Relaxed surfaces of DyLiOF2 (Cmcm)

Miller indices refer to the conventional cell with roughly a = 3.9 Å, b = 15.1 Å, c = 3.9 Å. A slab's termination, or an adsorbate's site, needn't be the most stable one. Unless it was free, the lattice is the bulk crystal's, which may come from another functional.

A (010) slab (4 Dy, 8 F, 4 Li and 4 O atoms), relaxed in r2SCAN:
20
Lattice="3.8228 0 0 0 3.8297 0 0 0 29.6023" pbc="T T F"
Li 0.956 0 7.771
F 2.867 0 8.103
F 0.956 1.915 8.198
Dy 2.867 1.915 9.691
O 2.867 0 10.803
O 0.956 1.915 10.907
Dy 0.956 0 12.017
F 2.867 0 13.459
F 0.956 1.915 13.673
Li 2.867 1.915 14.015
Li 0.956 1.915 15.588
F 2.867 1.915 15.929
F 0.956 0 16.143
Dy 2.867 0 17.585
O 2.867 1.915 18.695
O 0.956 0 18.799
Dy 0.956 1.915 19.911
F 2.867 1.915 21.404
F 0.956 0 21.499
Li 2.867 0 21.831
